Relaxed structures from a DFT study of these cases:
- MoCl5 adsorbed on a full inhibitor layer of ethanethiol (bound by EtSH → C2H5S* + ½ H2; 5.9 per nm²) on bare Mo(110)
- the reaction MoCl5 → MoCl4* + Cl* at a full inhibitor layer of ethanethiol (bound by EtSH → C2H5S* + ½ H2; 5.9 per nm²) on bare Mo(110)
- the reaction [C2H5S]* + MoCl5 → Cl* + [C2H5S]MoCl4 at a full inhibitor layer of ethanethiol (bound by EtSH → C2H5S* + ½ H2; 5.9 per nm²) on bare Mo(110)
- MoCl5 adsorbed on a full inhibitor layer of ethanethiol (bound by EtSH → C2H5S* + ½ H2; 5.9 per nm²), less one molecule per cell, on bare Mo(110)
- the reaction MoCl5 → MoCl4* + Cl* at a full inhibitor layer of ethanethiol (bound by EtSH → C2H5S* + ½ H2; 5.9 per nm²), less one molecule per cell, on bare Mo(110)

They can include metastable forms and reference structures, such as a clean host or a free molecule. Learned potentials proposed many of the starting structures, and made any amorphous part.

A slab (C18Cl5H45Mo89S9, net moment 2.1 μB), relaxed in r2SCAN+rVV10 with the first 44 atoms held:
166
Lattice="12.9631 0 0 -6.1003 11.8623 0 0 0 30" pbc="T T F"
Mo 6.482 0 6
Mo 9.15 0.539 6
Mo 11.819 1.078 6
Mo 1.525 1.618 6
Mo 4.194 2.157 6
Mo 6.863 2.696 6
Mo 9.532 3.235 6
Mo -0.762 3.774 6
Mo 1.906 4.314 6
Mo 4.575 4.853 6
Mo 7.244 5.392 6
Mo -3.05 5.931 6
Mo -0.381 6.47 6
Mo 2.288 7.01 6
Mo 4.957 7.549 6
Mo 7.625 8.088 6
Mo -2.669 8.627 6
Mo 0 9.166 6
Mo 2.669 9.706 6
Mo 5.338 10.245 6
Mo -4.957 10.784 6
Mo -2.288 11.323 6
Mo 0 0 8.223
Mo 2.669 0.539 8.223
Mo 5.338 1.078 8.223
Mo 8.007 1.618 8.223
Mo 10.676 2.157 8.223
Mo 0.381 2.696 8.223
Mo 3.05 3.235 8.223
Mo 5.719 3.774 8.223
Mo 8.388 4.314 8.223
Mo -1.906 4.853 8.223
Mo 0.763 5.392 8.223
Mo 3.431 5.931 8.223
Mo 6.1 6.47 8.223
Mo 8.769 7.01 8.223
Mo -1.525 7.549 8.223
Mo 1.144 8.088 8.223
Mo 3.813 8.627 8.223
Mo 6.482 9.166 8.223
Mo -3.813 9.706 8.223
Mo -1.144 10.245 8.223
Mo 1.525 10.784 8.223
Mo 4.194 11.323 8.223
Mo 6.489 0.01 10.417
Mo 9.147 0.526 10.45
Mo 4.178 2.162 10.423
Mo 9.503 3.21 10.423
Mo 4.598 4.867 10.433
Mo 2.262 7.007 10.382
Mo -0.05 9.188 10.405
Mo 2.689 9.694 10.399
Mo -4.958 10.787 10.432
Mo 11.812 1.081 10.464
Mo 1.538 1.627 10.495
Mo 6.905 2.7 10.459
Mo -0.763 3.763 10.467
Mo 1.892 4.288 10.479
Mo 7.247 5.418 10.463
Mo 9.913 5.926 10.453
Mo -0.391 6.446 10.468
Mo 4.958 7.559 10.501
Mo 7.6 8.095 10.511
Mo -2.643 8.668 10.456
Mo 5.327 10.232 10.478
Mo -2.298 11.313 10.458
Mo 5.718 3.729 12.523
Mo 3.378 5.855 12.532
Mo 8.874 7.043 12.486
Mo 1.145 8.087 12.458
Mo 1.544 10.746 12.498
Mo 2.642 0.529 12.632
Mo 5.348 1.074 12.55
Mo 10.66 2.091 12.588
Mo -1.972 4.768 12.572
Mo 6.823 11.812 12.609
Mo 3.127 3.264 12.682
Mo 0.744 5.404 12.73
Mo 3.723 8.527 12.675
Mo 6.536 9.207 12.721
Mo -1.062 10.305 12.679
Mo 4.178 11.288 12.664
Mo 7.937 1.589 12.765
Mo 0.364 2.642 12.809
Mo 8.435 4.277 12.792
Mo -1.456 7.507 12.755
Mo -3.753 9.778 12.766
Mo 6.066 6.344 12.877
S 2.083 2.078 14.436
S 4.611 4.861 14.414
S 7.982 6.042 14.406
S 2.177 7.332 14.438
S 0.448 11.814 14.361
S -0.924 5.823 14.46
Cl 5.278 8.125 14.488
S -2.092 9.22 14.523
S 11.88 1.629 14.608
S 8.608 2.87 14.79
Cl 7.9 9.43 14.843
Cl 3.717 11.058 15.086
Mo 6.115 11.202 15.281
H 1.653 9.336 15.547
H 6.398 2.719 15.782
H 11.118 3.524 15.754
H 7.012 4.347 15.808
H -3.43 7.014 15.879
C 1.612 8.316 15.919
H -3.119 10.893 15.852
H 4.554 2.209 16.029
C 7.275 3.314 16.018
H 2.647 3.79 15.958
H 4.007 6.512 16.005
H 0.562 8.044 16.04
C -1.269 2.676 16.119
C 2.488 2.726 16.111
C 4.709 5.693 16.123
H 5.711 6.107 16.096
C 8.766 6.265 16.076
C -2.275 10.241 16.073
H -1.369 10.835 16.113
C 6.804 0.283 16.207
H 7.669 0.935 16.155
H 9.243 5.298 16.241
C -0.966 5.949 16.332
H -0.262 2.991 16.375
H 1.184 5.66 16.36
H 5.924 0.861 16.473
H -1.213 6.999 16.485
H 3.495 0.916 16.623
C 3.685 1.987 16.647
H 1.608 2.548 16.723
H -1.806 5.351 16.672
Cl 0.903 0.156 16.833
H 10.041 1.573 16.946
C 0.324 5.551 17.023
H 7.303 7.576 17.017
H 3.44 8.549 17.054
H 1.977 10.672 17.14
C 7.874 6.669 17.225
C 2.444 8.116 17.165
Cl 5.67 9.702 17.234
H 0.264 10.216 17.157
C 0.962 11.05 17.215
C 11.006 1.965 17.263
H -3.444 8.883 17.274
C -2.515 9.449 17.334
H 0.294 4.52 17.366
C 4.473 4.96 17.416
H 2.545 7.063 17.427
C 7.742 3.159 17.454
H 5.081 4.065 17.509
H 7.188 5.873 17.512
H 11.608 1.144 17.649
H 8.634 3.757 17.645
H 3.43 4.694 17.58
H -1.691 8.771 17.566
H 7.987 2.13 17.714
H 3.89 2.268 17.682
H 0.487 6.187 17.895
H 1.964 8.607 18.016
H 10.835 2.674 18.08
H 6.968 3.496 18.148
H 8.506 6.873 18.095
H 4.762 5.646 18.22
H -2.62 10.148 18.168
H 0.849 11.496 18.209

A slab (C16ClH40Mo88S8), relaxed in r2SCAN+rVV10 with the first 44 atoms held:
153
Lattice="12.9631 0 0 -6.1003 11.8623 0 0 0 30" pbc="T T F"
Mo 6.482 0 6
Mo 9.15 0.539 6
Mo 11.819 1.078 6
Mo 1.525 1.618 6
Mo 4.194 2.157 6
Mo 6.863 2.696 6
Mo 9.532 3.235 6
Mo -0.762 3.774 6
Mo 1.906 4.314 6
Mo 4.575 4.853 6
Mo 7.244 5.392 6
Mo -3.05 5.931 6
Mo -0.381 6.47 6
Mo 2.288 7.01 6
Mo 4.957 7.549 6
Mo 7.625 8.088 6
Mo -2.669 8.627 6
Mo 0 9.166 6
Mo 2.669 9.706 6
Mo 5.338 10.245 6
Mo -4.957 10.784 6
Mo -2.288 11.323 6
Mo 0 0 8.223
Mo 2.669 0.539 8.223
Mo 5.338 1.078 8.223
Mo 8.007 1.618 8.223
Mo 10.676 2.157 8.223
Mo 0.381 2.696 8.223
Mo 3.05 3.235 8.223
Mo 5.719 3.774 8.223
Mo 8.388 4.314 8.223
Mo -1.906 4.853 8.223
Mo 0.763 5.392 8.223
Mo 3.431 5.931 8.223
Mo 6.1 6.47 8.223
Mo 8.769 7.01 8.223
Mo -1.525 7.549 8.223
Mo 1.144 8.088 8.223
Mo 3.813 8.627 8.223
Mo 6.482 9.166 8.223
Mo -3.813 9.706 8.223
Mo -1.144 10.245 8.223
Mo 1.525 10.784 8.223
Mo 4.194 11.323 8.223
Mo 6.477 0.002 10.436
Mo 9.13 0.553 10.431
Mo 4.172 2.167 10.416
Mo -0.778 3.787 10.444
Mo 4.585 4.841 10.441
Mo 7.238 5.404 10.444
Mo -0.362 6.454 10.428
Mo 7.642 8.073 10.422
Mo -0.021 9.176 10.435
Mo 2.686 9.685 10.427
Mo 5.339 10.243 10.45
Mo -2.277 11.31 10.43
Mo 11.847 1.072 10.467
Mo 1.51 1.606 10.456
Mo 6.892 2.704 10.487
Mo 9.529 3.219 10.458
Mo 1.906 4.323 10.507
Mo 9.899 5.919 10.475
Mo 2.295 7.028 10.453
Mo 4.924 7.546 10.482
Mo -2.657 8.632 10.46
Mo -4.96 10.785 10.453
Mo 1.53 10.749 12.541
Mo 2.665 0.55 12.581
Mo 5.264 1.08 12.552
Mo 10.624 2.125 12.581
Mo 3.039 3.216 12.631
Mo 5.69 3.757 12.585
Mo -1.858 4.876 12.587
Mo 0.763 5.41 12.614
Mo 6.149 6.477 12.59
Mo 8.818 7.026 12.645
Mo -1.515 7.557 12.606
Mo 1.147 8.08 12.582
Mo 6.535 9.145 12.573
Mo -3.811 9.704 12.594
Mo 4.159 11.33 12.553
Mo 0.347 2.708 12.736
Mo -1.124 10.265 12.726
Mo 7.919 1.548 12.754
Mo 8.401 4.298 12.797
Mo 3.448 5.922 12.784
Mo 3.878 8.665 12.764
Mo 6.813 11.829 12.758
S 6.478 0.005 14.322
S 5.427 10.338 14.344
S 1.274 1.217 14.409
S 9.214 2.721 14.439
S 7.598 5.961 14.43
S 2.527 7.445 14.423
S -2.308 8.904 14.439
S 4.223 4.316 14.451
Cl -0.35 4.385 14.617
H 4.33 1.818 15.844
H 2.771 11.537 15.95
H 2.562 3.644 16.038
H -0.487 9.007 15.97
C 3.632 3.828 16.144
C -1.564 9.071 16.145
H -4.256 10.83 16.138
C 6.768 0.083 16.163
C 7.729 6.435 16.213
H 7.772 7.527 16.191
H 1.775 10.114 16.161
C 5.657 10.515 16.184
C 1.225 1.042 16.258
C 9.005 2.872 16.277
H 0.368 6.828 16.29
C 2.472 7.271 16.27
H 6.736 10.566 16.31
H 3.15 0.1 16.41
H 6.865 1.142 16.397
H 8.045 3.374 16.414
H 10.296 4.601 16.426
H 1.386 5.408 16.434
H 5.212 11.478 16.445
H 0.178 0.906 16.526
H 5.61 6.224 16.5
H 5.38 8.415 16.528
H -1.815 10.071 16.499
C 1.905 11.146 16.491
C 4.402 2.609 16.595
H 8.678 6.051 16.589
H 3.435 6.853 16.568
H -1.937 7.004 16.632
H 2.406 8.289 16.648
H -0.23 11.556 16.645
H 8.938 1.854 16.662
H 1.567 1.99 16.675
H 5.46 2.851 16.714
C 1.292 6.45 16.73
C -3.988 11.747 16.668
H 11.093 3.077 16.779
H 3.785 4.682 16.806
C 10.159 3.628 16.901
H 3.975 9.405 16.923
C 6.537 5.923 16.993
C 5.06 9.367 16.955
H 6.537 4.834 17.051
C -2.069 7.993 17.079
H -3.13 8.13 17.295
H 4.024 2.234 17.551
H 2.114 11.155 17.566
H -4.052 11.569 17.746
H 1.205 6.498 17.819
H 9.981 3.779 17.97
H 6.538 6.323 18.011
H -1.522 8.015 18.026
H 5.373 9.399 18.003

A molecule (C2Cl4H5MoS, net moment 1 μB), relaxed in r2SCAN+rVV10:
13
C2Cl4H5MoS
C 0.896 1.784 -0.129
C 0.574 0.702 -1.143
S 0.786 -0.977 -0.456
H 0.825 2.762 -0.609
H 0.192 1.759 0.702
H 1.906 1.67 0.264
H -0.436 0.791 -1.536
H 1.28 0.715 -1.977
Mo -0.933 -1.71 0.776
Cl -0.814 -1.121 2.946
Cl -2.42 -2.967 -0.36
Cl 0.365 -3.582 1.182
Cl -2.22 0.173 0.339

A slab (C16Cl5H40Mo89S8, net moment 2 μB), relaxed in r2SCAN+rVV10 with the first 44 atoms held:
158
Lattice="12.9631 0 0 -6.1003 11.8623 0 0 0 27.5" pbc="T T F"
Mo 6.482 0 6
Mo 9.15 0.539 6
Mo 11.819 1.078 6
Mo 1.525 1.618 6
Mo 4.194 2.157 6
Mo 6.863 2.696 6
Mo 9.532 3.235 6
Mo -0.762 3.774 6
Mo 1.906 4.314 6
Mo 4.575 4.853 6
Mo 7.244 5.392 6
Mo -3.05 5.931 6
Mo -0.381 6.47 6
Mo 2.288 7.01 6
Mo 4.957 7.549 6
Mo 7.625 8.088 6
Mo -2.669 8.627 6
Mo 0 9.166 6
Mo 2.669 9.706 6
Mo 5.338 10.245 6
Mo -4.957 10.784 6
Mo -2.288 11.323 6
Mo 0 0 8.223
Mo 2.669 0.539 8.223
Mo 5.338 1.078 8.223
Mo 8.007 1.618 8.223
Mo 10.676 2.157 8.223
Mo 0.381 2.696 8.223
Mo 3.05 3.235 8.223
Mo 5.719 3.774 8.223
Mo 8.388 4.314 8.223
Mo -1.906 4.853 8.223
Mo 0.763 5.392 8.223
Mo 3.431 5.931 8.223
Mo 6.1 6.47 8.223
Mo 8.769 7.01 8.223
Mo -1.525 7.549 8.223
Mo 1.144 8.088 8.223
Mo 3.813 8.627 8.223
Mo 6.482 9.166 8.223
Mo -3.813 9.706 8.223
Mo -1.144 10.245 8.223
Mo 1.525 10.784 8.223
Mo 4.194 11.323 8.223
Mo 9.143 0.535 10.443
Mo 11.828 1.051 10.429
Mo 1.527 1.636 10.428
Mo 6.89 2.682 10.411
Mo 9.542 3.253 10.425
Mo -0.776 3.801 10.427
Mo 7.214 5.416 10.418
Mo 9.91 5.934 10.447
Mo 2.297 7.016 10.429
Mo 7.604 8.067 10.433
Mo 0.014 9.157 10.43
Mo -2.282 11.318 10.443
Mo 4.185 2.147 10.488
Mo 1.933 4.33 10.493
Mo 4.573 4.839 10.46
Mo -0.387 6.452 10.458
Mo 4.909 7.541 10.481
Mo -2.666 8.617 10.466
Mo 2.665 9.716 10.451
Mo 5.335 10.241 10.476
Mo -4.947 10.788 10.49
Mo 0.386 11.857 10.506
Mo 0.371 2.65 12.508
Mo 8.359 4.31 12.544
Mo 5.406 1.118 12.621
Mo 8.066 1.695 12.641
Mo 10.688 2.12 12.559
Mo 5.739 3.783 12.557
Mo 0.769 5.455 12.612
Mo 8.734 7.004 12.645
Mo 1.052 8.04 12.564
Mo 6.433 9.154 12.637
Mo -3.902 9.592 12.598
Mo -1.181 10.206 12.637
Mo 4.199 11.328 12.64
Mo 0.025 0.031 12.658
Mo 2.781 0.48 12.728
Mo 3.019 3.168 12.746
Mo -1.894 4.784 12.68
Mo 6.128 6.508 12.674
Mo -1.639 7.479 12.666
Mo 3.756 8.634 12.664
Mo 1.575 10.867 12.714
Mo 3.409 5.981 12.814
S 1.604 1.86 14.393
S 9.655 3.459 14.385
S 4.354 4.39 14.376
S 5.742 10.639 14.433
S -2.73 10.697 14.4
S 7.061 0.619 14.505
Cl 0.44 9.522 14.472
Cl -0.253 4.852 14.714
S 7.512 6.42 14.71
S 2.962 7.513 14.726
Cl -1.864 7.45 15.181
Mo 0.632 7.147 15.462
H 8.562 8.365 15.652
H 6.81 8.502 15.7
H 9.038 0.589 15.788
H 5.099 7.577 15.75
H 6.593 3.398 15.883
H 9.998 5.222 15.939
C 7.645 7.835 15.903
H -5.519 11.498 15.873
H 11.473 1.161 15.995
C 8.033 0.908 16.067
C 1.442 2.465 16.141
H 1.663 3.527 16.057
C 9.649 4.203 16.111
C 6.432 11.159 16.095
H 8.043 1.983 16.231
H 5.291 2.258 16.179
C 4.713 4.349 16.182
C 4.1 7.662 16.173
H 3.885 9.812 16.242
H -1.124 10.501 16.152
C -2.139 10.895 16.151
H 3.998 0.111 16.279
H 0.376 2.366 16.339
H 8.592 4.248 16.373
H 5.169 5.316 16.387
C 5.686 3.234 16.467
C 11.672 0.365 16.716
H 3.758 4.282 16.703
H 6.484 10.257 16.706
H 3.877 6.806 16.808
H -1.439 3.428 16.853
C 3.858 8.956 16.919
H 3.339 1.907 17.013
H 4.615 11.819 17.046
C 10.476 3.483 17.145
Cl 1.516 5.664 17.129
H -2.853 9.113 17.118
H -4.033 10.438 17.127
H 1.341 10.936 17.059
C 7.477 0.146 17.246
C 2.273 1.81 17.213
C -2.973 10.192 17.195
H 2.033 0.757 17.35
H 10.107 2.476 17.339
C 7.657 7.331 17.332
Cl 0.32 8.56 17.402
H 2.887 8.936 17.414
H 6.468 0.478 17.498
H 5.939 3.215 17.531
H 8.516 6.681 17.511
H 12.167 0.801 17.589
H 6.749 6.77 17.568
H 4.629 9.09 17.686
H 7.725 8.17 18.031
H 8.11 0.315 18.124
H 10.43 4.046 18.082
H 2.069 2.328 18.155
H -2.611 10.492 18.183

A slab (C16Cl5H40Mo89S8, net moment 2 μB), relaxed in r2SCAN+rVV10 with the first 44 atoms held:
158
Lattice="12.9631 0 0 -6.1003 11.8623 0 0 0 27.5" pbc="T T F"
Mo 6.482 0 6
Mo 9.15 0.539 6
Mo 11.819 1.078 6
Mo 1.525 1.618 6
Mo 4.194 2.157 6
Mo 6.863 2.696 6
Mo 9.532 3.235 6
Mo -0.762 3.774 6
Mo 1.906 4.314 6
Mo 4.575 4.853 6
Mo 7.244 5.392 6
Mo -3.05 5.931 6
Mo -0.381 6.47 6
Mo 2.288 7.01 6
Mo 4.957 7.549 6
Mo 7.625 8.088 6
Mo -2.669 8.627 6
Mo 0 9.166 6
Mo 2.669 9.706 6
Mo 5.338 10.245 6
Mo -4.957 10.784 6
Mo -2.288 11.323 6
Mo 0 0 8.223
Mo 2.669 0.539 8.223
Mo 5.338 1.078 8.223
Mo 8.007 1.618 8.223
Mo 10.676 2.157 8.223
Mo 0.381 2.696 8.223
Mo 3.05 3.235 8.223
Mo 5.719 3.774 8.223
Mo 8.388 4.314 8.223
Mo -1.906 4.853 8.223
Mo 0.763 5.392 8.223
Mo 3.431 5.931 8.223
Mo 6.1 6.47 8.223
Mo 8.769 7.01 8.223
Mo -1.525 7.549 8.223
Mo 1.144 8.088 8.223
Mo 3.813 8.627 8.223
Mo 6.482 9.166 8.223
Mo -3.813 9.706 8.223
Mo -1.144 10.245 8.223
Mo 1.525 10.784 8.223
Mo 4.194 11.323 8.223
Mo 9.139 0.535 10.441
Mo 11.825 1.053 10.425
Mo 1.524 1.639 10.433
Mo 6.891 2.679 10.405
Mo 9.547 3.253 10.43
Mo 4.577 4.843 10.449
Mo 7.218 5.417 10.419
Mo -3.046 5.931 10.447
Mo 2.294 7.019 10.429
Mo 7.606 8.065 10.431
Mo 0.01 9.158 10.432
Mo -2.286 11.316 10.438
Mo 4.179 2.144 10.488
Mo -0.765 3.791 10.452
Mo 1.933 4.332 10.498
Mo -0.385 6.452 10.459
Mo 4.91 7.54 10.484
Mo -2.667 8.621 10.463
Mo 2.66 9.716 10.452
Mo 5.33 10.238 10.467
Mo -4.948 10.79 10.483
Mo 0.381 11.857 10.507
Mo 0.376 2.634 12.543
Mo 5.749 3.776 12.535
Mo 8.376 4.303 12.547
Mo 0.006 0.009 12.626
Mo 5.391 1.123 12.619
Mo 8.057 1.691 12.631
Mo 10.691 2.116 12.57
Mo 0.772 5.461 12.622
Mo 8.74 7.009 12.633
Mo 1.049 8.047 12.57
Mo 6.43 9.146 12.625
Mo -3.903 9.613 12.596
Mo -1.195 10.213 12.64
Mo 4.187 11.33 12.633
Mo 2.732 0.514 12.745
Mo 3.038 3.196 12.731
Mo -1.887 4.787 12.689
Mo 6.131 6.497 12.686
Mo -1.637 7.483 12.663
Mo 3.752 8.64 12.667
Mo 1.56 10.868 12.718
Mo 3.407 5.997 12.803
S 1.711 1.926 14.449
S 9.673 3.469 14.396
S 4.424 4.456 14.361
S 5.717 10.618 14.413
S -2.736 10.751 14.399
S 7.041 0.635 14.503
Cl 0.417 9.532 14.493
Cl -0.206 4.823 14.734
S 7.551 6.437 14.706
S 2.939 7.513 14.722
Cl -1.873 7.431 15.161
Mo 0.619 7.141 15.477
H 8.57 8.413 15.617
H 5.073 7.69 15.742
H 6.818 8.494 15.716
H 9.013 0.582 15.783
H 6.713 3.491 15.767
H 10.081 5.221 15.949
C 7.678 7.854 15.895
H -5.569 11.461 15.888
H 11.518 1.171 16.025
H 2.214 3.589 16.046
C 8.013 0.913 16.065
H 3.384 2.25 16.101
C 2.326 2.507 16.101
C 9.711 4.21 16.121
C 4.905 4.544 16.144
C 6.378 11.119 16.087
H 8.04 1.989 16.23
H 5.401 5.509 16.224
C 4.072 7.722 16.169
H 3.761 9.859 16.217
H -1.16 10.784 16.183
C -2.22 11.038 16.164
H 3.768 0.251 16.298
H 5.427 2.442 16.352
H 8.66 4.277 16.403
C 5.872 3.433 16.46
C 11.609 0.319 16.701
H 3.99 4.549 16.735
H 6.415 10.211 16.688
H -1.39 3.359 16.805
H 3.898 6.861 16.811
C 3.764 9.009 16.902
H 4.512 11.796 16.912
C 10.54 3.463 17.135
Cl 1.533 5.67 17.135
H -2.785 9.17 17.073
H -4.06 10.406 17.131
H 1.285 10.951 17.058
C 7.45 0.161 17.247
C -2.985 10.234 17.188
C 1.583 1.966 17.295
H 0.538 2.267 17.264
H 10.135 2.474 17.348
C 7.748 7.352 17.323
H 1.64 0.879 17.373
Cl 0.248 8.551 17.409
H 2.789 8.949 17.386
H 6.453 0.518 17.511
H 6.241 3.54 17.485
H 8.635 6.736 17.478
H 12.036 0.667 17.644
H 6.869 6.757 17.585
H 4.518 9.182 17.676
H 7.802 8.193 18.02
H 8.096 0.31 18.118
H 10.551 4.035 18.067
H 2.018 2.397 18.202
H -2.64 10.526 18.184

A slab (C16H40Mo88S8), relaxed in r2SCAN+rVV10 with the first 44 atoms held:
152
Lattice="12.9631 0 0 -6.1003 11.8623 0 0 0 25" pbc="T T F"
Mo 6.482 0 6
Mo 9.15 0.539 6
Mo 11.819 1.078 6
Mo 1.525 1.618 6
Mo 4.194 2.157 6
Mo 6.863 2.696 6
Mo 9.532 3.235 6
Mo -0.762 3.774 6
Mo 1.906 4.314 6
Mo 4.575 4.853 6
Mo 7.244 5.392 6
Mo -3.05 5.931 6
Mo -0.381 6.47 6
Mo 2.288 7.01 6
Mo 4.957 7.549 6
Mo 7.625 8.088 6
Mo -2.669 8.627 6
Mo 0 9.166 6
Mo 2.669 9.706 6
Mo 5.338 10.245 6
Mo -4.957 10.784 6
Mo -2.288 11.323 6
Mo 0 0 8.223
Mo 2.669 0.539 8.223
Mo 5.338 1.078 8.223
Mo 8.007 1.618 8.223
Mo 10.676 2.157 8.223
Mo 0.381 2.696 8.223
Mo 3.05 3.235 8.223
Mo 5.719 3.774 8.223
Mo 8.388 4.314 8.223
Mo -1.906 4.853 8.223
Mo 0.763 5.392 8.223
Mo 3.431 5.931 8.223
Mo 6.1 6.47 8.223
Mo 8.769 7.01 8.223
Mo -1.525 7.549 8.223
Mo 1.144 8.088 8.223
Mo 3.813 8.627 8.223
Mo 6.482 9.166 8.223
Mo -3.813 9.706 8.223
Mo -1.144 10.245 8.223
Mo 1.525 10.784 8.223
Mo 4.194 11.323 8.223
Mo 9.142 0.559 10.413
Mo 11.836 1.057 10.443
Mo 6.864 2.683 10.425
Mo 9.526 3.242 10.445
Mo -0.782 3.792 10.427
Mo 7.22 5.403 10.447
Mo 2.302 7.036 10.449
Mo 7.632 8.061 10.431
Mo -2.661 8.607 10.449
Mo 0.013 9.173 10.393
Mo -2.277 11.31 10.424
Mo 1.524 1.614 10.471
Mo 4.16 2.154 10.469
Mo 1.917 4.337 10.508
Mo 4.574 4.84 10.459
Mo 9.913 5.922 10.451
Mo -0.378 6.473 10.463
Mo 4.925 7.549 10.5
Mo 2.68 9.705 10.47
Mo 5.353 10.247 10.46
Mo -4.951 10.795 10.488
Mo 0.384 11.857 10.457
Mo 5.365 1.078 12.601
Mo 8.005 1.609 12.604
Mo 10.637 2.157 12.6
Mo 0.311 2.743 12.561
Mo 5.736 3.76 12.577
Mo 8.367 4.27 12.589
Mo -1.882 4.885 12.632
Mo 0.706 5.381 12.609
Mo -1.546 7.512 12.591
Mo 1.14 8.096 12.567
Mo 6.537 9.157 12.581
Mo -3.833 9.607 12.627
Mo -1.136 10.201 12.57
Mo 1.499 10.794 12.614
Mo 4.194 11.379 12.554
Mo 2.79 0.429 12.703
Mo 6.166 6.462 12.679
Mo 8.781 7.027 12.671
Mo -0.009 0.02 12.762
Mo 2.965 3.166 12.774
Mo 3.455 5.931 12.755
Mo 3.859 8.7 12.77
S 1.523 1.675 14.335
S 5.364 10.334 14.344
S 9.876 3.621 14.398
S 4.307 4.391 14.403
S 2.507 7.47 14.397
S 6.838 0.492 14.469
S -2.56 10.546 14.464
S 7.516 6.442 14.743
H -1.134 8.188 15.494
H -2.834 7.742 15.579
H 7.751 8.707 15.586
H -0.689 4.865 15.748
H 6.897 2.482 15.759
C 7.205 7.828 15.94
H 6.139 8.046 15.868
C 7.289 1.488 15.976
H 8.377 1.552 16.011
H 0.752 9.196 15.966
H 3.42 11.743 15.97
H 11.007 0.801 16.072
H 3.055 1.518 16.135
C 1.985 1.737 16.136
C 10.274 4.161 16.134
C -2.052 8.32 16.078
H 2.364 9.853 16.145
H -0.777 3.161 16.177
C 4.246 4.92 16.179
H 9.836 5.159 16.215
H 4.644 5.937 16.16
C 2.287 7.699 16.225
C -2.425 9.781 16.17
C 5.161 10.522 16.194
H 1.821 2.77 16.449
C -1.2 4.145 16.394
H 3.186 4.952 16.435
H 1.624 6.891 16.544
C 1.697 9.065 16.496
H 4.631 9.63 16.533
H -4.818 11.606 16.502
C 4.388 11.788 16.472
H 6.165 10.521 16.618
H 3.264 7.564 16.693
H -3.386 9.929 16.666
H -1.663 10.374 16.68
H 9.728 3.479 16.791
H 6.113 4.097 16.847
C 1.186 0.74 16.94
H 0.128 1.003 16.956
H 4.744 2.985 17.008
H 5.62 0.756 17.133
C 5.052 4.027 17.092
H -1.885 7.903 17.077
C 6.703 0.876 17.23
C 7.591 7.421 17.349
H -0.992 4.393 17.44
H 8.653 7.179 17.416
H 1.032 11.754 17.425
H 10.326 0.061 17.546
H 1.527 9.197 17.569
H 7.029 6.54 17.669
H 1.546 0.701 17.972
H 6.897 1.512 18.099
H 4.92 4.339 18.132
H 7.383 8.231 18.056
